Relaxed surfaces of BaCo2Ni3O10 (Cmcm)

Miller indices refer to the conventional cell with roughly a = 13.9 Å, b = 4.8 Å, c = 12.4 Å. A slab's termination, or an adsorbate's site, needn't be the most stable one. Unless it was free, the lattice is the bulk crystal's, which may come from another functional.

A (021) slab (10 Ba, 20 Co, 30 Ni and 100 O atoms), relaxed in r2SCAN+rVV10+U with the first 60 atoms held:
160
Lattice="13.8541 0 0 -6.9271 12.6564 0 0 0 28.489" pbc="T T F"
Ba 6.927 9.461 12.317
Co 1.402 0 12.477
Ni 4.146 0 12.477
Ni 6.927 0 12.477
Ni 9.708 0 12.477
Co 12.452 0 12.477
Ba 0 3.195 12.636
O 6.927 5.433 13.027
O 4.131 5.462 13.048
O 9.723 5.462 13.048
O -1.382 5.451 13.074
O 1.382 5.451 13.074
O -1.382 11.849 13.435
O 1.382 11.849 13.435
O -4.131 11.87 13.455
O 4.131 11.87 13.455
O 6.927 11.85 13.485
Ni -2.781 6.558 13.661
Ni 0 6.558 13.661
Ni 2.781 6.558 13.661
Co 5.525 6.558 13.661
Co 8.329 6.558 13.661
O 6.927 1.266 13.836
O 4.131 1.246 13.866
O 9.723 1.246 13.866
O 1.382 1.267 13.886
O 12.472 1.267 13.886
O -1.382 7.665 14.247
O 1.382 7.665 14.247
O -4.131 7.654 14.273
O 4.131 7.654 14.273
O 6.927 7.683 14.294
Ba 0 9.921 14.685
Ni 0 0.46 14.845
Ni 2.781 0.46 14.845
Co 5.525 0.46 14.845
Co 8.329 0.46 14.845
Ni 11.073 0.46 14.845
Ba 6.927 3.655 15.004
O -2.796 5.922 15.416
O 0 5.893 15.395
O 2.796 5.922 15.416
O 5.545 5.911 15.442
O 8.309 5.911 15.442
O -5.545 12.309 15.803
O -2.796 12.329 15.823
O 2.796 12.329 15.823
O 5.545 12.309 15.803
O 0 12.31 15.853
Co -1.402 7.018 16.029
Co 1.402 7.018 16.029
Ni 4.146 7.018 16.029
Ni 6.927 7.018 16.029
Ni 9.708 7.018 16.029
O 0 1.725 16.204
O 2.796 1.706 16.234
O 11.058 1.706 16.234
O 5.545 1.727 16.254
O 8.309 1.727 16.254
O 0 8.143 16.662
Ba 0 2.372 8.193
O 6.927 4.694 8.239
O -1.367 4.58 8.304
O 1.367 4.58 8.304
O 4.137 4.632 8.32
O 9.718 4.632 8.32
Co 5.528 5.626 8.946
Co 8.326 5.626 8.946
Ni -2.788 5.556 8.97
Ni 0 5.583 8.95
Ni 2.788 5.556 8.97
O 6.927 0.196 9.09
O 1.372 0.363 9.139
O 12.482 0.363 9.139
O 4.144 0.34 9.175
O 9.71 0.34 9.175
O 4.102 6.716 9.537
O 9.752 6.716 9.537
O -1.369 6.757 9.488
O 1.369 6.757 9.488
O 6.927 6.763 9.551
Ba 6.927 2.674 9.777
Ba 0 8.937 10.11
Ni -4.149 12.339 10.104
Co -1.416 12.291 10.101
Co 1.416 12.291 10.101
Ni 4.149 12.339 10.104
Ni 6.927 12.309 10.1
O 0 4.969 10.689
O 2.776 4.992 10.707
O 5.547 5 10.664
O 8.307 5 10.664
O 11.078 4.992 10.707
O -5.555 11.417 11.011
O 5.555 11.417 11.011
O -2.815 11.451 11.038
O 2.815 11.451 11.038
O 0 11.377 11.087
Co -1.403 6.098 11.291
Co 1.403 6.098 11.291
Ni 4.148 6.097 11.294
Ni 6.927 6.098 11.275
Ni 9.706 6.097 11.294
O 0 0.836 11.502
O 2.786 0.821 11.528
O 5.557 0.798 11.503
O 8.297 0.798 11.503
O 11.068 0.821 11.528
O -2.789 7.194 11.902
O 0 7.227 11.929
O 2.789 7.194 11.902
O 5.54 7.196 11.873
O 8.314 7.196 11.873
O -2.779 8.13 16.606
O 2.779 8.13 16.606
O 5.545 8.112 16.645
O 8.309 8.112 16.645
Co 1.402 0.936 17.21
Ni 4.15 0.919 17.212
Ni 6.927 0.918 17.225
Ni 9.704 0.919 17.212
Co 12.452 0.936 17.21
Ba 0 4.117 17.427
Ba 6.927 10.374 17.429
O -1.363 6.415 17.847
O 1.363 6.415 17.847
O 4.09 6.414 17.784
O 6.927 6.356 17.752
O 9.764 6.414 17.784
O 2.783 0.12 18.169
O 5.549 0.099 18.175
O 8.305 0.099 18.175
O 11.071 0.12 18.169
O 0 0.156 18.199
Co 5.528 7.49 18.365
Co 8.326 7.49 18.365
Ni -2.788 7.592 18.35
Ni 0 7.591 18.368
Ni 2.788 7.592 18.35
O 4.137 2.127 18.618
O 6.927 2.123 18.619
O 9.718 2.127 18.618
O 1.384 2.199 18.645
O 12.47 2.199 18.645
O 6.927 8.431 19.044
O -4.149 8.504 18.983
O 4.149 8.504 18.983
O -1.368 8.583 19.016
O 1.368 8.583 19.016
Ni 0 1.303 19.59
Ni 2.771 1.281 19.568
Co 5.524 1.272 19.571
Co 8.331 1.272 19.571
Ni 11.084 1.281 19.568
Ba 0 10.771 19.597
O 4.134 0.622 20.504
O 6.927 0.555 20.501
O 9.72 0.622 20.504
O 1.378 0.658 20.522
O 12.476 0.658 20.522

A (011) slab (10 Ba, 20 Co, 30 Ni and 100 O atoms), relaxed in r2SCAN+rVV10+U:
160
Lattice="13.3281 0 0 0 13.8541 0 0 0 27.0657" pbc="T T F"
O 12.634 0 7.922
O 12.621 2.799 7.973
O 12.707 5.552 7.969
O 12.707 8.302 7.969
O 12.621 11.055 7.973
Ba 10.088 0 8.43
O 7.808 1.361 8.612
O 7.748 4.135 8.631
O 7.713 6.927 8.576
O 7.748 9.719 8.631
O 7.808 12.493 8.612
Co 13.136 1.421 8.98
Ni 13.167 4.161 9.001
Ni 13.208 6.927 8.993
Ni 13.167 9.693 9.001
Co 13.136 12.433 8.98
Ni 6.72 0 9.088
Ni 6.726 2.786 9.094
Co 6.661 5.528 9.069
Co 6.661 8.326 9.069
Ni 6.726 11.068 9.094
O 5.455 1.36 9.392
O 5.455 12.494 9.392
O 5.482 4.097 9.453
O 5.436 6.927 9.469
O 5.482 9.757 9.453
Ba 3.15 0 9.625
O 0.575 0 10.085
O 0.533 2.779 10.065
O 0.612 5.539 10.063
O 0.612 8.315 10.063
O 0.533 11.075 10.065
O 11.785 1.367 10.199
O 11.806 4.144 10.207
O 11.857 6.927 10.181
O 11.806 9.71 10.207
O 11.785 12.487 10.199
Ba 9.331 6.927 10.554
O 6.983 0 10.88
O 6.971 2.769 10.903
O 6.972 5.539 10.872
O 6.972 8.316 10.872
O 6.971 11.085 10.903
Ni 12.446 0 11.268
Co 5.776 1.401 11.281
Ni 12.434 2.778 11.278
Ni 5.784 4.144 11.291
Co 12.463 5.526 11.284
Ni 5.792 6.927 11.281
Co 12.463 8.328 11.284
Ni 5.784 9.71 11.291
Ni 12.434 11.076 11.278
Co 5.776 12.453 11.281
Ba 2.288 6.927 11.594
O 4.55 0 11.719
O 4.595 2.79 11.696
O 4.608 5.541 11.668
O 4.608 8.313 11.668
O 4.595 11.064 11.696
O 10.968 0 12.4
O 13.076 1.382 12.355
O 10.97 2.795 12.44
O 13.051 4.124 12.376
O 10.96 5.552 12.441
O 13.076 6.927 12.413
O 10.96 8.302 12.441
O 13.051 9.73 12.376
O 10.97 11.06 12.44
O 13.076 12.473 12.355
Ba 8.456 0 13.107
O 6.112 1.376 13.145
O 6.106 4.125 13.131
O 6.139 6.927 13.134
O 6.106 9.729 13.131
O 6.112 12.478 13.145
Ni 4.918 0 13.533
Co 11.582 1.403 13.533
Ni 4.918 2.781 13.533
Ni 11.582 4.153 13.533
Co 4.918 5.531 13.533
Ni 11.582 6.927 13.533
Co 4.918 8.323 13.533
Ni 11.582 9.701 13.533
Ni 4.918 11.073 13.533
Co 11.582 12.451 13.533
O 3.723 1.376 13.921
O 3.73 4.125 13.935
O 3.697 6.927 13.932
O 3.73 9.729 13.935
O 3.723 12.478 13.921
Ba 1.38 0 13.959
O 12.193 2.795 14.626
O 12.203 5.552 14.625
O 12.203 8.302 14.625
O 12.193 11.06 14.626
O 12.196 0 14.665
O 10.087 1.382 14.71
O 10.112 4.124 14.69
O 10.088 6.927 14.653
O 10.112 9.73 14.69
O 10.087 12.473 14.71
O 5.286 0 15.347
O 5.241 2.79 15.37
O 5.228 5.541 15.398
O 5.228 8.313 15.398
O 5.241 11.064 15.37
Ba 7.548 6.927 15.471
Ni 10.718 0 15.798
Co 4.06 1.401 15.785
Ni 10.73 2.778 15.788
Ni 4.051 4.144 15.775
Co 10.701 5.526 15.782
Ni 4.044 6.927 15.784
Co 10.701 8.328 15.782
Ni 4.051 9.71 15.775
Ni 10.73 11.076 15.788
Co 4.06 12.453 15.785
O 2.852 0 16.186
O 2.865 2.769 16.162
O 2.863 5.539 16.194
O 2.863 8.316 16.194
O 2.865 11.085 16.162
Ba 0.504 6.927 16.512
O 11.379 1.367 16.866
O 11.357 4.144 16.859
O 11.307 6.927 16.885
O 11.357 9.71 16.859
O 11.379 12.487 16.866
O 9.261 0 16.981
O 9.302 2.779 17.001
O 9.224 5.539 17.003
O 9.224 8.315 17.003
O 9.302 11.075 17.001
Ba 6.686 0 17.44
O 4.353 4.097 17.612
O 4.4 6.927 17.597
O 4.353 9.757 17.612
O 4.38 1.36 17.674
O 4.38 12.494 17.674
Ni 3.116 0 17.978
Ni 3.11 2.786 17.971
Co 3.174 5.528 17.996
Co 3.174 8.326 17.996
Ni 3.11 11.068 17.971
Co 10.028 1.421 18.086
Ni 9.997 4.161 18.065
Ni 9.956 6.927 18.073
Ni 9.997 9.693 18.065
Co 10.028 12.433 18.086
O 2.088 4.135 18.435
O 2.088 9.719 18.435
O 2.028 1.361 18.454
O 2.123 6.927 18.49
O 2.028 12.493 18.454
Ba 13.076 0 18.635
O 10.53 0 19.143
O 10.543 2.799 19.092
O 10.457 5.552 19.097
O 10.457 8.302 19.097
O 10.543 11.055 19.092

A (023) slab (10 Ba, 20 Co, 30 Ni and 100 O atoms), relaxed in r2SCAN+rVV10+U with the first 64 atoms held:
160
Lattice="13.8541 0 0 -6.9271 14.3781 0 0 0 26.6252" pbc="T T F"
O 6.927 7.739 12.016
O 4.131 7.774 12.027
O 9.723 7.774 12.027
O 2.796 2.849 12.104
O 11.058 2.849 12.104
O 0 2.857 12.069
O 5.545 2.874 12.116
O 8.309 2.874 12.116
O -1.382 7.772 12.055
O 1.382 7.772 12.055
Ba 0 12.523 12.104
Ni -2.781 9.01 12.244
Ni 0 9.01 12.244
Ni 2.781 9.01 12.244
Co 5.525 9.01 12.244
Co 8.329 9.01 12.244
O 1.382 0.768 12.373
O 4.131 0.793 12.385
O 6.927 0.785 12.42
O 9.723 0.793 12.385
O 12.472 0.768 12.373
Ba 0 5.497 12.384
O -1.382 10.249 12.434
O 1.382 10.249 12.434
O -4.131 10.246 12.462
O 4.131 10.246 12.462
O 6.927 10.281 12.472
Co 1.402 2.428 13.286
Ni 4.146 2.428 13.286
Ni 6.927 2.428 13.286
Ni 9.708 2.428 13.286
Co 12.452 2.428 13.286
O -2.796 8.988 14.111
O 0 8.953 14.101
O 2.796 8.988 14.111
O 5.545 8.986 14.139
O 8.309 8.986 14.139
O -1.382 4.088 14.2
O 1.382 4.088 14.2
O 4.131 4.063 14.188
O 6.927 4.071 14.153
O 9.723 4.063 14.188
Ba 6.927 13.737 14.188
Ni -4.146 10.224 14.329
Co -1.402 10.224 14.329
Co 1.402 10.224 14.329
Ni 4.146 10.224 14.329
Ni 6.927 10.224 14.329
O 0 1.999 14.504
O 2.796 2.007 14.469
O 5.545 1.982 14.457
O 8.309 1.982 14.457
O 11.058 2.007 14.469
Ba 6.927 6.711 14.469
O -2.796 11.46 14.546
O 2.796 11.46 14.546
O 5.545 11.463 14.518
O 8.309 11.463 14.518
O 0 11.495 14.557
Ni 0 3.642 15.371
Ni 2.781 3.642 15.371
Co 5.525 3.642 15.371
Co 8.329 3.642 15.371
Ni 11.073 3.642 15.371
O 0 0.727 7.928
O 5.551 0.54 7.968
O 8.304 0.54 7.968
O 2.806 0.624 7.96
O 11.048 0.624 7.96
Ba 0 3.13 8.364
Co 1.429 0.233 9.023
Co 12.425 0.233 9.023
Ni 4.169 0.202 9.053
Ni 6.927 0.191 9.057
Ni 9.685 0.202 9.053
O -2.806 6.598 9.923
O 2.806 6.598 9.923
O 5.563 6.607 9.87
O 8.291 6.607 9.87
O 6.927 1.715 10.033
O 0 6.512 9.952
O 1.376 1.727 10.057
O 4.137 1.711 10.052
O 9.717 1.711 10.052
O 12.478 1.727 10.057
Co -1.399 7.706 10.226
Co 1.399 7.706 10.226
Ni 4.141 7.726 10.21
Ni 9.713 7.726 10.21
Ni 6.927 7.768 10.174
Ba 6.927 11.333 10.229
O -4.145 14.019 10.193
O -1.375 13.973 10.213
O 1.375 13.973 10.213
O 4.145 14.019 10.193
O 6.927 13.99 10.205
Ba 6.927 4.438 10.329
O 5.55 9.045 10.315
O 8.304 9.045 10.315
O -2.793 8.975 10.372
O 0 8.978 10.392
O 2.793 8.975 10.372
Ni 0 1.215 11.204
Ni 2.785 1.226 11.208
Co 5.531 1.228 11.205
Co 8.323 1.228 11.205
Ni 11.069 1.226 11.208
O -4.132 10.195 16.184
O -1.387 10.173 16.222
O 1.387 10.173 16.222
O 4.132 10.195 16.184
O 6.927 10.178 16.166
O 2.78 5.246 16.328
O 11.074 5.246 16.328
O 0 5.277 16.302
O 5.544 5.307 16.307
O 8.31 5.307 16.307
Ni -2.786 11.424 16.414
Ni 0 11.413 16.44
Ni 2.786 11.424 16.414
Co 5.535 11.42 16.42
Co 8.319 11.42 16.42
O -1.371 3.174 16.534
O 1.371 3.174 16.534
O 4.14 3.191 16.537
O 9.714 3.191 16.537
Ba 0 7.933 16.464
O 6.927 3.229 16.556
O -4.137 12.668 16.593
O 4.137 12.668 16.593
O 6.927 12.698 16.607
Ba 6.927 0.67 16.688
O -1.371 12.65 16.657
O 1.371 12.65 16.657
Co -1.42 4.704 17.516
Co 1.42 4.704 17.516
Ni 4.164 4.739 17.491
Ni 9.69 4.739 17.491
Ni 6.927 4.771 17.49
O 0 11.331 18.281
O -2.847 11.423 18.269
O 2.847 11.423 18.269
O 5.563 11.506 18.308
O 8.291 11.506 18.308
Ni -4.151 12.74 18.404
Ni 4.151 12.74 18.404
Ni 6.927 12.747 18.4
Co -1.406 12.619 18.484
Co 1.406 12.619 18.484
Ba 0 1.744 18.584
O 0 4.38 18.634
O 2.798 4.375 18.594
O 5.551 4.448 18.583
O 8.303 4.448 18.583
O 11.056 4.375 18.594
O -2.757 13.795 18.723
O 2.757 13.795 18.723
O -5.546 13.912 18.683
O 5.546 13.912 18.683
O 0 13.723 18.821

A (021) slab (10 Ba, 20 Co, 30 Ni and 100 O atoms), relaxed in r2SCAN+rVV10+U with the first 60 atoms held:
160
Lattice="13.8541 0 0 -6.9271 12.6564 0 0 0 28.489" pbc="T T F"
O 0 5.893 11.827
O -5.545 12.309 12.235
O 5.545 12.309 12.235
O -2.796 12.329 12.255
O 0 12.31 12.285
O 2.796 12.329 12.255
Co -1.402 7.018 12.46
Co 1.402 7.018 12.46
Ni 4.146 7.018 12.46
Ni 6.927 7.018 12.46
Ni 9.708 7.018 12.46
O 0 1.725 12.636
O 2.796 1.706 12.666
O 5.545 1.727 12.686
O 8.309 1.727 12.686
O 11.058 1.706 12.666
O 5.545 8.125 13.047
O 8.309 8.125 13.047
O -2.796 8.113 13.073
O 0 8.143 13.094
O 2.796 8.113 13.073
Ba 6.927 10.381 13.485
Co 1.402 0.919 13.644
Ni 4.146 0.919 13.644
Ni 6.927 0.919 13.644
Ni 9.708 0.919 13.644
Co 12.452 0.919 13.644
Ba 0 4.114 13.804
O -1.382 6.37 14.242
O 1.382 6.37 14.242
O 4.131 6.382 14.216
O 6.927 6.353 14.195
O 9.723 6.382 14.216
O 2.796 0.133 14.623
O 5.545 0.112 14.603
O 8.309 0.112 14.603
O 11.058 0.133 14.623
O 0 0.114 14.653
Ni -2.781 7.477 14.828
Ni 0 7.477 14.828
Ni 2.781 7.477 14.828
Co 5.525 7.477 14.828
Co 8.329 7.477 14.828
O 4.131 2.166 15.034
O 6.927 2.185 15.004
O 9.723 2.166 15.034
O 1.382 2.186 15.054
O 12.472 2.186 15.054
O -4.131 8.573 15.441
O -1.382 8.585 15.415
O 1.382 8.585 15.415
O 4.131 8.573 15.441
O 6.927 8.602 15.462
Ba 0 10.841 15.853
Ni 0 1.379 16.012
Ni 2.781 1.379 16.012
Co 5.525 1.379 16.012
Co 8.329 1.379 16.012
Ni 11.073 1.379 16.012
Ba 6.927 4.574 16.172
O 2.741 0.819 7.941
O 11.113 0.819 7.941
O 0 0.888 7.962
Co 1.342 0.151 8.915
Ni 3.971 0.153 8.936
Ni 9.883 0.153 8.936
Co 12.512 0.151 8.915
Ba 0 3.323 8.967
Ni 0 12.435 9.169
O -1.369 5.49 9.448
O 1.369 5.49 9.448
O 4.137 5.521 9.504
O 6.927 5.544 9.471
O 9.717 5.521 9.504
O -1.594 11.888 9.731
O 1.594 11.888 9.731
O -4.21 11.909 9.869
O 4.21 11.909 9.869
O 6.927 11.927 9.873
Ni -2.788 6.457 10.135
Ni 0 6.479 10.111
Ni 2.788 6.457 10.135
Co 5.529 6.517 10.128
Co 8.325 6.517 10.128
O 6.927 1.188 10.232
O 1.368 1.307 10.33
O 12.487 1.307 10.33
O 4.131 1.317 10.353
O 9.723 1.317 10.353
O -1.367 7.649 10.646
O 1.367 7.649 10.646
O -4.103 7.618 10.699
O 4.103 7.618 10.699
O 6.927 7.656 10.725
Ba 6.927 3.66 11.179
Ba 0 9.879 11.178
Ni 0 0.472 11.278
Ni 2.762 0.475 11.294
Co 5.499 0.461 11.28
Co 8.355 0.461 11.28
Ni 11.092 0.475 11.294
O -2.778 5.909 11.877
O 2.778 5.909 11.877
O 5.544 5.915 11.855
O 8.31 5.915 11.855
O 0 6.836 16.568
O 5.538 6.843 16.619
O 8.316 6.843 16.619
O -2.788 6.858 16.592
O 2.788 6.858 16.592
O 4.149 0.546 16.942
O 9.705 0.546 16.942
O 6.927 0.543 16.98
O 1.375 0.615 16.989
O 12.479 0.615 16.989
Ni 6.927 7.946 17.214
Ni -4.145 7.955 17.194
Co -1.401 7.96 17.198
Co 1.401 7.96 17.198
Ni 4.145 7.955 17.194
O 0 2.693 17.34
O 2.854 2.584 17.393
O 11 2.584 17.393
O 5.559 2.602 17.483
O 8.295 2.602 17.483
O -2.782 9.081 17.756
O 0 9.102 17.785
O 2.782 9.081 17.756
O 5.548 9.052 17.804
O 8.306 9.052 17.804
Ni 4.134 1.678 18.37
Ni 6.927 1.694 18.381
Ni 9.72 1.678 18.37
Co 1.42 1.933 18.475
Co 12.434 1.933 18.475
Ba 6.927 11.371 18.544
Ba 0 5.077 18.579
O 6.927 7.31 18.946
O -1.366 7.401 19.027
O 1.366 7.401 19.027
O 4.089 7.381 18.965
O 9.765 7.381 18.965
O 2.766 1.002 19.259
O 5.551 0.979 19.331
O 8.303 0.979 19.331
O 11.088 1.002 19.259
O 0 1.159 19.27
O -1.65 3.338 19.383
O 1.65 3.338 19.383
Co 5.529 8.465 19.534
Co 8.325 8.465 19.534
Ni -2.79 8.574 19.506
Ni 0 8.577 19.513
Ni 2.79 8.574 19.506
O -4.152 9.487 20.141
O 4.152 9.487 20.141
O -1.371 9.588 20.141
O 1.371 9.588 20.141
O 6.927 9.414 20.203
Ba 0 11.754 20.463

A (312) slab (8 Ba, 16 Co, 24 Ni and 80 O atoms), relaxed in r2SCAN+rVV10+U with the first 52 atoms held:
128
Lattice="10.0175 0 0 -3.0476 14.1025 0 0 0 29.083" pbc="T T F"
O 6.751 0.285 12.157
O 4.833 4.986 12.446
O 6.004 7.205 12.366
Ba 2.932 9.537 12.562
O 4.089 11.932 12.591
Co -0.97 5.952 12.673
Co 2.515 13.003 12.673
O 0.966 14.059 12.733
O 2.13 4.673 12.994
O 3.267 6.906 12.958
O 1.355 11.606 13.215
Ni 6.352 5.634 13.265
Ni -0.181 12.686 13.265
O -1.7 13.726 13.353
O 0.604 6.613 13.521
O -0.604 4.333 13.61
O -1.348 11.322 13.778
Ni 3.666 5.312 13.866
Ni 7.151 12.363 13.866
O 5.615 13.442 13.917
O 7.887 6.273 14.137
O 6.751 4.04 14.174
O 6.004 10.989 14.398
Co 0.97 4.994 14.458
Co 4.454 12.045 14.458
O 2.881 13.117 14.54
Ba 7.085 1.409 14.569
O 5.184 5.96 14.685
O 4.014 3.741 14.765
Ni 8.275 4.684 15.035
O 3.267 10.661 14.974
Ni 1.742 11.735 15.035
O 0.218 12.809 15.096
O 2.519 5.627 15.305
O 1.348 3.408 15.385
Ba -0.553 7.959 15.501
O 0.604 10.353 15.53
Co 5.563 4.374 15.612
Co -0.97 11.425 15.612
O -2.519 12.481 15.672
O 8.663 3.095 15.933
O -0.218 5.328 15.897
Ni 2.867 4.056 16.204
O -2.13 10.028 16.154
Ni 6.352 11.107 16.204
O 4.833 12.148 16.292
O 5.928 2.755 16.549
O 7.137 5.035 16.46
O 5.184 9.744 16.717
Ni 0.181 3.733 16.805
Ni 3.666 10.785 16.805
O 2.13 11.864 16.856
O 8.561 0.533 7.92
O 5.558 2.366 7.934
Ni 7.053 1.322 8.072
O 3.749 7.08 8.368
O 5.91 0.014 8.534
Co 4.385 1.114 8.632
O 2.867 2.136 8.672
Ba 4.151 4.366 8.734
O 0.975 6.773 8.925
O 0.184 13.825 9.105
Ni 1.726 0.835 9.236
Ni 5.156 7.761 9.234
O 0.267 1.854 9.335
O 8.351 6.525 9.514
Co 9.058 0.507 9.701
Co 2.488 7.347 9.691
O -2.47 13.538 9.656
O 7.454 1.556 9.802
O 6.64 8.455 9.984
O 5.637 6.174 10.072
Ni 6.336 0.15 10.34
Ni -0.166 7.034 10.271
O 4.817 13.212 10.268
O 4.777 1.189 10.406
O 3.985 8.172 10.573
O 2.885 5.872 10.686
O 2.136 12.882 10.84
Ni 7.162 6.885 10.868
Ni 0.606 13.917 10.914
O 2.128 0.889 10.998
O 1.335 7.832 11.134
Ba -1.98 10.165 11.189
O 0.226 5.576 11.275
Co 4.452 6.558 11.523
O -0.541 12.525 11.453
Co -2.102 13.619 11.504
O 9.405 0.582 11.596
Ba 0.54 2.949 11.64
O -1.348 7.575 11.701
O 7.514 5.315 11.829
O 6.739 12.233 12.032
Ni 1.744 6.258 12.108
Ni 5.219 13.308 12.071
O 4.402 4.711 17.07
O 3.265 2.499 17.159
O 2.532 9.384 17.337
Co 7.504 3.431 17.393
Co 0.948 10.42 17.428
O -0.602 11.492 17.485
O 1.694 4.394 17.609
Ba 0.319 13.953 17.569
O 0.546 2.193 17.769
O -0.272 9.071 17.811
Ni -1.748 10.073 17.909
Ni 4.791 3.136 17.974
O 6.766 11.181 18.024
O 9.035 4.11 18.204
O 7.909 1.861 18.359
O 7.123 8.772 18.437
Ba 5.808 6.521 18.456
Co 5.606 9.801 18.487
O 4.09 10.916 18.607
Co 2.049 2.854 18.677
O 6.334 3.805 18.817
O 5.199 1.552 18.891
Ni 2.939 9.613 19.07
Ni 9.406 2.638 19.182
O 4.424 8.555 19.185
O 1.448 10.463 19.208
O 3.679 3.516 19.426
O 2.61 1.309 19.523
Ni 6.765 2.289 19.758
O 0.868 3.261 19.94
Co 4.125 1.992 20.27
O 8.253 2.833 20.534
O 5.6 2.43 21.126

A (310) slab (8 Ba, 16 Co, 24 Ni and 80 O atoms), relaxed in r2SCAN+rVV10+U:
128
Lattice="10.0175 0 0 0 12.4244 0 0 0 30.053" pbc="T T F"
O 7.278 5.28 7.984
O 4.415 0.638 8.51
Ni 8.709 6.243 8.518
O 4.514 5.258 8.644
O 0.178 7.101 8.814
Co 6.011 6.084 9.092
Co 5.868 12.191 9.129
O 1.73 0.907 9.223
O 1.876 5.244 9.327
Ba 7.622 3.052 9.412
O 7.531 7.161 9.5
O 7.431 11.395 9.476
Ni 3.225 0.038 9.698
Ni 3.365 6.083 9.747
O 9.096 1.065 9.91
O 9.151 5.185 9.918
O 4.887 7.126 10.164
O 4.699 11.395 10.216
Ni 0.697 6.185 10.331
Ni 0.584 0.181 10.362
O 6.271 0.948 10.462
O 6.402 5.179 10.638
O 2.181 7.153 10.77
O 2.028 11.518 10.779
Co 7.899 0.075 10.937
Ba 7.972 9.362 11.031
Co 7.97 6.148 11.08
O 3.634 0.999 11.214
O 3.758 5.23 11.292
O 9.438 11.552 11.438
O 9.509 7.15 11.487
Ni 5.159 0.011 11.672
Ni 5.279 6.207 11.727
O 0.93 1.041 11.919
O 1.032 5.248 11.931
O 6.702 11.505 12.106
O 6.81 7.154 12.164
Co 2.451 0.052 12.34
Co 2.563 6.223 12.364
O 8.261 1.023 12.566
O 8.376 5.229 12.647
O 4.149 7.188 12.809
O 4.025 11.509 12.78
Ba 3.997 3.126 12.853
Ni 9.779 0.062 12.994
Ni 9.892 6.214 13.03
O 5.571 1.026 13.196
O 5.664 5.224 13.286
O 1.401 7.211 13.483
O 1.301 11.495 13.468
Ni 7.099 0.046 13.652
Ni 7.2 6.207 13.735
Ba 3.033 9.342 13.808
O 2.827 1.037 13.936
O 2.929 5.254 13.97
O 8.71 7.197 14.115
O 8.616 11.5 14.053
Co 4.403 0.052 14.354
Co 4.508 6.224 14.403
O 0.161 1.014 14.561
O 0.269 5.273 14.603
O 6.057 7.188 14.834
O 5.945 11.495 14.766
Ni 1.69 0.038 15.011
Ni 1.795 6.25 15.042
O 7.445 0.976 15.219
O 7.557 5.283 15.287
O 3.324 7.226 15.492
O 3.216 11.486 15.45
Co 8.994 0.012 15.65
Co 9.099 6.264 15.699
O 4.792 0.985 15.938
O 4.886 5.287 16
O 0.658 7.249 16.117
O 0.556 11.466 16.083
Ba 0.452 3.13 16.244
Ni 6.302 12.419 16.318
Ni 6.403 6.259 16.401
O 2.084 0.999 16.57
O 2.184 5.283 16.585
O 7.838 11.436 16.767
O 7.931 7.238 16.857
Ni 3.61 0.002 17.023
Ni 3.724 6.274 17.059
O 9.353 0.975 17.244
Ba 9.505 9.338 17.2
O 9.477 5.297 17.273
O 5.126 11.442 17.406
O 5.242 7.235 17.487
Co 0.922 0.011 17.689
Co 1.034 6.265 17.713
O 6.692 0.942 17.889
O 6.8 5.293 17.947
O 2.555 7.253 18.134
O 2.453 11.46 18.122
Ni 8.224 12.419 18.326
Ni 8.343 6.224 18.381
O 3.993 0.938 18.566
O 4.064 5.34 18.615
O 9.869 7.212 18.839
O 9.744 11.442 18.761
Ba 5.53 3.15 19.022
Co 5.532 12.361 18.973
Co 5.604 6.287 19.116
O 1.304 0.941 19.283
O 1.457 5.306 19.274
O 7.101 11.392 19.415
O 7.231 7.161 19.591
Ni 2.901 6.394 19.691
Ni 2.788 12.398 19.722
O 8.803 5.183 19.837
O 8.615 0.914 19.889
O 4.407 7.277 20.143
O 4.352 11.397 20.134
Ni 0.12 12.295 20.305
Ni 0.26 6.25 20.355
O 5.972 0.949 20.553
O 6.072 5.183 20.577
Ba 5.88 9.264 20.641
O 1.609 11.456 20.726
O 1.755 7.119 20.83
Co 7.634 5.978 20.924
Co 7.491 12.296 20.961
O 3.307 0.889 21.239
O 8.989 11.47 21.409
Ni 4.794 0.031 21.535
O 9.087 6.85 21.543
O 6.224 11.492 22.069
